Relaxed structures from a DFT study of Ti(CH3CH(CH2)O)(CH3CH(CH3)O) adsorbed on Si/Ti-terminated C54-TiSi2(131) (axes a < b < c)

They can include metastable forms and reference structures, such as a clean host or a free molecule. Learned potentials proposed many of the starting structures, and made any amorphous part.

A slab (C6H13O2Si48Ti25), relaxed in rev-vdW-DF2 with the first 36 atoms held:
94
Lattice="11.2998 0 0 -0.3276 9.7828 0 0 0 25" pbc="T T F"
Ti 2.534 0.134 6.02
Si -0.004 1.211 6
Si 8.731 2.317 6.04
Ti 6.192 3.394 6.02
Si 3.653 4.472 6
Si 1.088 5.578 6.04
Ti 9.849 6.655 6.02
Si 7.311 7.733 6
Si 4.746 8.839 6.04
Si 6.667 0.95 6.575
Si 4.103 2.057 6.615
Ti 1.564 3.134 6.596
Si 10.325 4.211 6.575
Si 7.76 5.317 6.615
Ti 5.221 6.395 6.596
Si 2.682 7.472 6.575
Si 0.117 8.578 6.615
Ti 8.879 9.656 6.596
Si 4.083 0.167 8.302
Si 1.518 1.274 8.342
Ti 10.279 2.351 8.322
Si 7.74 3.428 8.302
Si 5.175 4.535 8.342
Ti 2.636 5.612 8.322
Si 0.098 6.689 8.302
Si 8.832 7.796 8.342
Ti 6.294 8.873 8.322
Si 8.189 1.013 8.918
Ti 5.651 2.09 8.898
Si 3.112 3.168 8.878
Si 0.547 4.274 8.918
Ti 9.308 5.351 8.898
Si 6.769 6.428 8.878
Si 4.204 7.535 8.918
Ti 1.666 8.612 8.898
Si 10.427 9.69 8.878
Si 0.515 2.388 10.623
Si 4.192 5.651 10.608
Si 1.642 6.743 10.631
Si 7.816 8.901 10.597
Si 5.567 0.258 10.685
Ti 3.045 1.331 10.662
Si 9.252 3.523 10.683
Ti 6.71 4.579 10.665
Ti 10.363 7.846 10.678
Ti 9.72 1.051 11.212
Si 7.214 2.143 11.162
Ti 2.092 4.297 11.222
Si 10.9 5.401 11.182
Si 3.219 8.663 11.196
Si 4.605 3.263 11.258
Si 8.288 6.485 11.254
Ti 5.74 7.572 11.331
Si 0.633 9.777 11.294
Ti 7.1 0.295 12.851
Si 4.619 1.303 12.914
Ti 10.787 3.551 12.888
Ti 3.17 6.743 12.864
Si 0.725 7.771 12.852
Si 9.253 8.997 12.934
Si 1.963 2.464 13.01
Si 8.314 4.605 12.98
Si 5.687 5.657 12.955
Ti 6.204 3.241 13.437
Si 11.164 1.1 13.547
Si 8.681 2.153 13.475
Si 3.627 4.278 13.502
Ti 9.91 6.563 13.497
Si 4.602 8.708 13.475
Si 1.141 5.338 13.553
Si 7.34 7.576 13.598
Ti 2.136 9.744 13.647
Ti -0.27 8.757 14.969
O 9.852 7.253 15.447
O 1.519 9.371 15.539
C 7.396 7.636 15.556
H 7.386 8.702 15.848
H 6.481 7.175 15.967
H 8.49 5.852 16.084
C 8.618 6.947 16.171
H 3.404 7.543 16.227
H 4.374 0.256 16.281
H 1.81 7.033 16.835
C 2.139 9.188 16.84
H 3.181 1.454 16.861
C 3.57 0.437 17.013
C 2.629 7.754 16.981
C 8.831 7.317 17.632
H 1.346 9.383 17.589
H 8.979 8.406 17.729
H 3.999 0.369 18.024
H 9.709 6.797 18.042
H 3.057 7.595 17.982
H 7.95 7.042 18.23

A slab (C6H13O2Si48Ti25), relaxed in rev-vdW-DF2 with the first 36 atoms held:
94
Lattice="11.2998 0 0 -0.3276 9.7828 0 0 0 25" pbc="T T F"
Ti 2.534 0.134 6.02
Si -0.004 1.211 6
Si 8.731 2.317 6.04
Ti 6.192 3.394 6.02
Si 3.653 4.472 6
Si 1.088 5.578 6.04
Ti 9.849 6.655 6.02
Si 7.311 7.733 6
Si 4.746 8.839 6.04
Si 6.667 0.95 6.575
Si 4.103 2.057 6.615
Ti 1.564 3.134 6.596
Si 10.325 4.211 6.575
Si 7.76 5.317 6.615
Ti 5.221 6.395 6.596
Si 2.682 7.472 6.575
Si 0.117 8.578 6.615
Ti 8.879 9.656 6.596
Si 4.083 0.167 8.302
Si 1.518 1.274 8.342
Ti 10.279 2.351 8.322
Si 7.74 3.428 8.302
Si 5.175 4.535 8.342
Ti 2.636 5.612 8.322
Si 0.098 6.689 8.302
Si 8.832 7.796 8.342
Ti 6.294 8.873 8.322
Si 8.189 1.013 8.918
Ti 5.651 2.09 8.898
Si 3.112 3.168 8.878
Si 0.547 4.274 8.918
Ti 9.308 5.351 8.898
Si 6.769 6.428 8.878
Si 4.204 7.535 8.918
Ti 1.666 8.612 8.898
Si 10.427 9.69 8.878
Si 0.515 2.387 10.621
Si 4.189 5.647 10.605
Si 1.642 6.744 10.63
Si 7.819 8.901 10.601
Si 5.572 0.258 10.686
Ti 3.045 1.328 10.658
Si 9.255 3.524 10.681
Ti 6.714 4.576 10.652
Ti 10.362 7.846 10.676
Ti 9.722 1.052 11.225
Si 7.218 2.147 11.163
Ti 2.088 4.298 11.224
Si 10.895 5.405 11.191
Si 3.223 8.662 11.194
Si 4.607 3.262 11.252
Si 8.28 6.491 11.294
Ti 5.739 7.569 11.32
Si 0.631 9.775 11.286
Si 0.72 7.766 12.845
Ti 7.102 0.309 12.855
Si 4.626 1.3 12.907
Ti 10.793 3.548 12.889
Si 5.678 5.643 12.919
Ti 3.175 6.75 12.868
Si 1.968 2.462 13.001
Si 8.315 4.593 12.982
Si 9.277 9.004 12.954
Ti 6.204 3.242 13.434
Si 8.686 2.157 13.487
Si 3.623 4.279 13.496
Ti 9.903 6.565 13.53
Si 4.628 8.707 13.486
Si 11.195 1.106 13.573
Si 1.136 5.351 13.564
Si 7.31 7.626 13.577
Ti 2.148 9.746 13.609
Ti -0.208 8.758 14.985
O 9.891 7.238 15.464
C 7.429 7.303 15.502
O 1.613 9.317 15.509
H 7.367 6.215 15.675
H 6.57 7.776 16.006
H 8.771 8.924 15.982
C 8.724 7.81 16.129
H 3.114 8.072 16.17
H 4.159 0.647 16.443
C 2.412 8.808 16.606
H 0.959 7.271 17.125
C 3.521 0.18 17.208
H 2.836 0.944 17.606
C 8.819 7.498 17.616
C 1.495 8.111 17.599
H 8.802 6.408 17.767
H 0.765 8.825 18.018
H 3.838 9.603 18.025
H 9.748 7.894 18.052
H 7.968 7.942 18.153
H 2.075 7.693 18.436

A slab (C6H13O2Si48Ti25), relaxed in rev-vdW-DF2 with the first 36 atoms held:
94
Lattice="11.2998 0 0 -0.3276 9.7828 0 0 0 25" pbc="T T F"
Ti 2.534 0.134 6.02
Si -0.004 1.211 6
Si 8.731 2.317 6.04
Ti 6.192 3.394 6.02
Si 3.653 4.472 6
Si 1.088 5.578 6.04
Ti 9.849 6.655 6.02
Si 7.311 7.733 6
Si 4.746 8.839 6.04
Si 6.667 0.95 6.575
Si 4.103 2.057 6.615
Ti 1.564 3.134 6.596
Si 10.325 4.211 6.575
Si 7.76 5.317 6.615
Ti 5.221 6.395 6.596
Si 2.682 7.472 6.575
Si 0.117 8.578 6.615
Ti 8.879 9.656 6.596
Si 4.083 0.167 8.302
Si 1.518 1.274 8.342
Ti 10.279 2.351 8.322
Si 7.74 3.428 8.302
Si 5.175 4.535 8.342
Ti 2.636 5.612 8.322
Si 0.098 6.689 8.302
Si 8.832 7.796 8.342
Ti 6.294 8.873 8.322
Si 8.189 1.013 8.918
Ti 5.651 2.09 8.898
Si 3.112 3.168 8.878
Si 0.547 4.274 8.918
Ti 9.308 5.351 8.898
Si 6.769 6.428 8.878
Si 4.204 7.535 8.918
Ti 1.666 8.612 8.898
Si 10.427 9.69 8.878
Si 5.613 0.223 10.626
Si 0.496 2.402 10.616
Si 4.187 5.654 10.62
Si 7.826 8.88 10.604
Ti 3.042 1.333 10.68
Si 9.251 3.513 10.681
Ti 6.711 4.577 10.655
Si 1.588 6.779 10.677
Ti 10.357 7.842 10.664
Ti 9.714 1.037 11.197
Si 7.222 2.13 11.181
Ti 2.085 4.314 11.24
Si 10.873 5.402 11.178
Si 3.182 8.667 11.167
Si 0.929 0.009 11.262
Si 4.625 3.263 11.271
Si 8.252 6.516 11.302
Ti 5.722 7.57 11.368
Ti 7.155 0.234 12.833
Si 4.707 1.255 12.814
Ti 10.771 3.534 12.899
Si 8.321 4.505 12.889
Ti 3.145 6.8 12.866
Si 0.686 7.849 12.941
Si 1.984 2.482 12.991
Si 5.636 5.636 13.007
Si 9.313 8.988 12.957
Ti 9.858 6.513 13.44
Ti 2.538 0.093 13.547
Si 11.206 1.055 13.46
Si 8.742 2.062 13.521
Si 1.025 5.429 13.488
Si 7.404 7.51 13.494
Ti 6.199 3.192 13.581
Si 3.525 4.361 13.595
Si 4.673 8.71 13.646
Ti 3.898 2.225 14.999
O 3.128 0.449 15.469
O 5.657 2.919 15.515
C 4.915 8.927 15.59
H 2.559 7.471 15.671
H 5.67 9.714 15.772
H 5.323 7.997 16.018
H 6.488 5.407 16.055
C 3.588 9.284 16.279
H 7.404 3.144 16.567
C 2.728 8.069 16.584
C 6.328 3.349 16.725
C 6.113 4.842 16.922
H 5.039 5.061 17.041
H 1.748 8.374 16.979
H 4.12 0.03 17.229
H 3.232 7.431 17.326
H 6.002 1.446 17.721
H 6.647 5.187 17.821
C 5.819 2.517 17.893
H 4.737 2.681 18.039
H 6.329 2.805 18.823

A slab (C6H13O2Si48Ti25), relaxed in rev-vdW-DF2 with the first 36 atoms held:
94
Lattice="11.2998 0 0 -0.3276 9.7828 0 0 0 25" pbc="T T F"
Ti 2.534 0.134 6.02
Si -0.004 1.211 6
Si 8.731 2.317 6.04
Ti 6.192 3.394 6.02
Si 3.653 4.472 6
Si 1.088 5.578 6.04
Ti 9.849 6.655 6.02
Si 7.311 7.733 6
Si 4.746 8.839 6.04
Si 6.667 0.95 6.575
Si 4.103 2.057 6.615
Ti 1.564 3.134 6.596
Si 10.325 4.211 6.575
Si 7.76 5.317 6.615
Ti 5.221 6.395 6.596
Si 2.682 7.472 6.575
Si 0.117 8.578 6.615
Ti 8.879 9.656 6.596
Si 4.083 0.167 8.302
Si 1.518 1.274 8.342
Ti 10.279 2.351 8.322
Si 7.74 3.428 8.302
Si 5.175 4.535 8.342
Ti 2.636 5.612 8.322
Si 0.098 6.689 8.302
Si 8.832 7.796 8.342
Ti 6.294 8.873 8.322
Si 8.189 1.013 8.918
Ti 5.651 2.09 8.898
Si 3.112 3.168 8.878
Si 0.547 4.274 8.918
Ti 9.308 5.351 8.898
Si 6.769 6.428 8.878
Si 4.204 7.535 8.918
Ti 1.666 8.612 8.898
Si 10.427 9.69 8.878
Si 0.514 2.388 10.623
Si 4.192 5.649 10.608
Si 1.643 6.742 10.629
Si 7.816 8.903 10.598
Si 5.567 0.259 10.687
Ti 3.044 1.33 10.662
Si 9.253 3.522 10.681
Ti 6.71 4.578 10.662
Ti 10.362 7.846 10.679
Ti 9.722 1.051 11.217
Si 7.215 2.144 11.164
Ti 2.091 4.297 11.223
Si 10.9 5.4 11.183
Si 3.219 8.663 11.196
Si 4.607 3.262 11.256
Si 8.286 6.486 11.256
Ti 5.74 7.574 11.331
Si 0.629 9.779 11.291
Si 0.719 7.765 12.841
Ti 7.101 0.296 12.85
Si 4.619 1.303 12.922
Ti 10.788 3.545 12.889
Ti 3.169 6.743 12.864
Si 9.261 9.004 12.949
Si 1.962 2.465 13.008
Si 8.314 4.6 12.972
Si 5.688 5.656 12.951
Ti 6.204 3.241 13.437
Si 8.684 2.149 13.476
Si 3.628 4.278 13.498
Ti 9.906 6.558 13.498
Si 4.602 8.706 13.479
Si 11.186 1.097 13.573
Si 1.138 5.34 13.558
Si 7.34 7.583 13.59
Ti 2.134 9.744 13.624
Ti -0.249 8.736 14.976
O 9.848 7.243 15.445
C 7.393 7.63 15.547
O 1.578 9.291 15.515
H 7.393 8.694 15.846
H 8.478 5.833 16.049
H 6.475 7.174 15.955
H 3.061 7.998 16.123
C 8.609 6.926 16.157
H 4.115 0.551 16.537
C 2.358 8.713 16.592
H 0.907 7.144 17.008
C 3.469 0.043 17.268
C 1.426 7.965 17.533
C 8.808 7.268 17.627
H 2.785 0.786 17.706
H 8.966 8.352 17.747
H 9.672 6.73 18.041
H 0.68 8.651 17.969
H 3.778 9.414 18.067
H 7.914 6.99 18.204
H 1.993 7.514 18.361

A slab (C6H13O2Si48Ti25), relaxed in rev-vdW-DF2 with the first 36 atoms held:
94
Lattice="11.2998 0 0 -0.3276 9.7828 0 0 0 25" pbc="T T F"
Ti 2.534 0.134 6.02
Si -0.004 1.211 6
Si 8.731 2.317 6.04
Ti 6.192 3.394 6.02
Si 3.653 4.472 6
Si 1.088 5.578 6.04
Ti 9.849 6.655 6.02
Si 7.311 7.733 6
Si 4.746 8.839 6.04
Si 6.667 0.95 6.575
Si 4.103 2.057 6.615
Ti 1.564 3.134 6.596
Si 10.325 4.211 6.575
Si 7.76 5.317 6.615
Ti 5.221 6.395 6.596
Si 2.682 7.472 6.575
Si 0.117 8.578 6.615
Ti 8.879 9.656 6.596
Si 4.083 0.167 8.302
Si 1.518 1.274 8.342
Ti 10.279 2.351 8.322
Si 7.74 3.428 8.302
Si 5.175 4.535 8.342
Ti 2.636 5.612 8.322
Si 0.098 6.689 8.302
Si 8.832 7.796 8.342
Ti 6.294 8.873 8.322
Si 8.189 1.013 8.918
Ti 5.651 2.09 8.898
Si 3.112 3.168 8.878
Si 0.547 4.274 8.918
Ti 9.308 5.351 8.898
Si 6.769 6.428 8.878
Si 4.204 7.535 8.918
Ti 1.666 8.612 8.898
Si 10.427 9.69 8.878
Si 5.626 0.215 10.618
Ti 3.04 1.323 10.637
Si 0.512 2.383 10.608
Si 4.178 5.676 10.619
Si 7.843 8.892 10.618
Si 9.246 3.522 10.7
Ti 6.708 4.589 10.691
Si 1.61 6.785 10.687
Ti 10.378 7.837 10.651
Si 7.18 2.142 11.19
Si 4.59 3.295 11.248
Ti 2.083 4.329 11.183
Si 10.882 5.401 11.176
Si 3.229 8.675 11.214
Si 0.941 0 11.317
Ti 9.719 1.039 11.265
Si 8.283 6.512 11.278
Ti 5.751 7.571 11.287
Si 4.632 1.295 12.667
Ti 7.157 0.226 12.876
Si 1.946 2.496 12.897
Ti 10.797 3.545 12.869
Ti 3.157 6.785 12.886
Si 0.709 7.801 12.944
Si 9.356 8.909 12.907
Si 5.6 5.689 13.016
Si 8.288 4.518 13.058
Ti 9.887 6.476 13.449
Si 0.014 1.069 13.481
Si 8.727 2.144 13.463
Ti 6.122 3.198 13.531
Si 3.555 4.296 13.498
Si 1.105 5.373 13.534
Si 7.388 7.481 13.479
Ti 2.552 0.066 13.565
Si 4.824 8.561 13.578
H 7.686 0.221 14.968
Ti 4.956 0.842 14.982
C 8.263 1.192 15.111
O 6.176 2.377 15.396
O 3.087 0.543 15.453
H 9.197 0.847 15.59
C 7.418 2.042 16.064
H 1.04 2.23 16.085
H 7.938 2.992 16.288
H 0.352 9.464 16.296
H 2.606 2.93 16.56
C 2.487 0.767 16.756
C 1.867 2.154 16.808
H 1.658 8.448 16.971
C 1.168 9.43 17.036
H 6.59 0.346 17.158
C 7.087 1.316 17.365
H 3.314 0.707 17.494
H 1.473 2.352 17.817
H 8.002 1.088 17.93
H 6.426 1.928 17.997
H 0.738 9.546 18.042
